Relaxed structures from a DFT study of these cases:
- a 2-atom Cu cluster on α-cristobalite SiO2(101) with 2.4 OSiMe3 and 2.4 OH per nm²
- a single Cu adatom on α-cristobalite SiO2(101) with 2.4 OSiMe3 and 2.4 OH per nm²
- a 3-atom Cu cluster on α-cristobalite SiO2(101) with 2.4 OSiMe3 and 2.4 OH per nm²
- a 4-atom Cu cluster on α-cristobalite SiO2(101) with 2.4 OSiMe3 and 2.4 OH per nm²
- a 5-atom Cu cluster on α-cristobalite SiO2(101) with 2.4 OSiMe3 and 2.4 OH per nm²
- a 6-atom Cu cluster on α-cristobalite SiO2(101) with 2.4 OSiMe3 and 2.4 OH per nm²

They can include metastable forms and reference structures, such as a clean host or a free molecule. Learned potentials proposed many of the starting structures, and made any amorphous part.

A slab (C12Cu6H48O64Si36), relaxed in rev-vdW-DF2 with the first 40 atoms held:
166
Lattice="12.8567 0 0 -2.0524 12.6918 0 0 0 30.6" pbc="T T F"
H 7.08 2.814 2
H 3.353 5.987 2
H -0.375 9.16 2
H 8.755 12.333 2
H 1.73 0.184 2.474
H 10.859 3.357 2.474
H 7.132 6.53 2.474
H 3.405 9.703 2.474
O 5.86 1.102 3.332
O 2.133 4.275 3.332
O 11.262 7.448 3.332
O 7.535 10.621 3.332
Si 6.589 2.542 3.355
Si 2.862 5.715 3.355
Si -0.866 8.888 3.355
Si 8.264 12.061 3.355
Si 2.254 0.294 3.843
O 9.266 0.518 3.774
Si 11.383 3.467 3.843
O 5.539 3.691 3.774
Si 7.656 6.64 3.843
O 1.812 6.864 3.774
Si 3.929 9.813 3.843
O 10.942 10.037 3.774
O 0 2.816 3.898
O 9.129 5.989 3.898
O 5.402 9.162 3.898
O 1.675 12.335 3.898
Si 5.232 0.017 4.345
O 2.383 1.84 4.29
Si 1.505 3.19 4.345
O 11.512 5.013 4.29
Si 10.634 6.363 4.345
O 7.785 8.186 4.29
Si 6.907 9.536 4.345
O 4.058 11.358 4.29
O 7.806 2.577 4.414
O 4.078 5.75 4.414
O 0.351 8.923 4.414
O 9.48 12.096 4.414
Si 9.107 1.72 4.851
O 10.419 2.675 4.893
Si 5.379 4.888 4.865
O 6.689 5.849 4.892
Si 1.648 8.064 4.857
O 2.965 9.013 4.892
Si 10.782 11.226 4.87
O -0.774 12.2 4.894
O 5.271 0.676 5.833
O 10.674 7.021 5.835
O 1.512 3.799 5.86
O 6.913 10.166 5.86
O 8.904 1.103 6.334
O 1.402 7.456 6.34
O 10.613 10.566 6.349
O 5.188 4.287 6.362
O 2.032 11.492 7.197
Si 4.762 0.276 7.327
O 9.548 5.144 7.258
Si 10.19 6.637 7.336
O 5.764 8.314 7.313
Si 1.072 3.483 7.391
Si 6.438 9.794 7.373
O 0.379 2.011 7.451
O 3.589 6.857 7.71
O 11.073 0.534 7.798
Si 9.588 1.197 7.8
O 3.668 1.367 7.838
O 7.369 3.754 7.825
Si 5.863 4.362 7.842
Si 2.124 7.559 7.791
Si -1.591 10.63 7.844
O -0.019 4.568 7.908
O 9.059 7.679 7.859
O -0.091 10.009 7.909
O 5.342 10.848 7.955
Si 12.566 0.846 8.346
O 9.759 2.731 8.313
Si 8.882 4.101 8.317
Si 5.05 7.248 8.315
O 2.326 9.095 8.284
Si 1.43 10.469 8.321
O -1.457 12.192 8.287
O 6.018 0.338 8.356
O 2.353 3.572 8.381
O 5.96 5.9 8.382
O 11.442 6.733 8.366
O 7.694 9.85 8.404
O 8.645 0.373 8.813
Si 3.58 2.616 8.877
O 4.955 3.49 8.861
Si -0.149 5.857 8.892
O 1.199 6.769 8.864
Si 8.933 8.925 8.909
O 10.3 9.817 8.867
Si 5.231 12.173 8.904
O 1.606 11.254 9.719
O 8.964 4.667 9.845
O 4.949 7.81 9.847
O 12.588 1.179 9.973
H 4.463 8.642 9.986
H 8.398 5.42 10.084
H 12.215 2.009 10.318
O 3.303 2.116 10.386
O -0.376 5.4 10.43
O 8.677 8.365 10.401
H 1.084 11.062 10.543
O 5.07 11.825 10.477
H 7.51 2.342 10.707
H -0.329 8.514 10.806
H 6.615 6.093 11.021
H 10.811 8.017 10.987
H 5.859 1.818 11.095
H 6.241 9.88 11.119
H 9.848 0.736 11.205
Cu -1.407 12.339 11.247
H 3.784 5.07 11.401
C 6.894 1.832 11.463
H 0.798 3.626 11.469
C -1.062 8.005 11.465
H 1.987 6.898 11.745
Si 7.521 0.101 11.803
Si 7.859 8.111 11.846
Si 3.088 2.73 11.921
H 5.167 4.071 11.895
Si -0.408 6.287 11.855
C 7.223 6.351 11.901
C 9.382 0.183 12.034
H 8.013 5.599 12.047
C 6.455 9.32 12.037
C 4.109 4.284 12.101
Cu -0.567 10.228 12.067
H 7.812 11.889 12.088
C 1.27 2.998 12.237
H 0.764 2.017 12.274
H 5.533 8.806 12.342
H 6.931 2.442 12.381
H 4.024 0.518 12.484
C 1.312 6.537 12.538
H -1.149 8.493 12.476
H 10.315 5.257 12.583
H 6.551 6.268 12.769
H 6.71 10.044 12.821
Cu 0.403 12.135 12.875
H 9.616 0.719 12.969
C 11.323 5.351 13.013
H 1.75 5.635 12.98
Cu 1.638 10.091 13.018
C 3.651 1.374 13.1
H 4.034 4.693 13.121
H 3.601 11.725 13.057
H 1.12 3.473 13.22
H 11.707 4.334 13.186
H 1.274 7.318 13.318
C 9.005 8.374 13.296
H 9.502 9.358 13.265
C 4.624 12.062 13.304
H 9.777 7.602 13.402
Cu 10.96 11.672 13.547
H 5.162 11.195 13.711
H 2.801 1.083 13.778
H 4.479 1.623 13.78
H 11.242 5.85 13.99
H 6.599 0.121 14.106
H 8.39 8.352 14.213
Cu -0.162 10.454 14.581
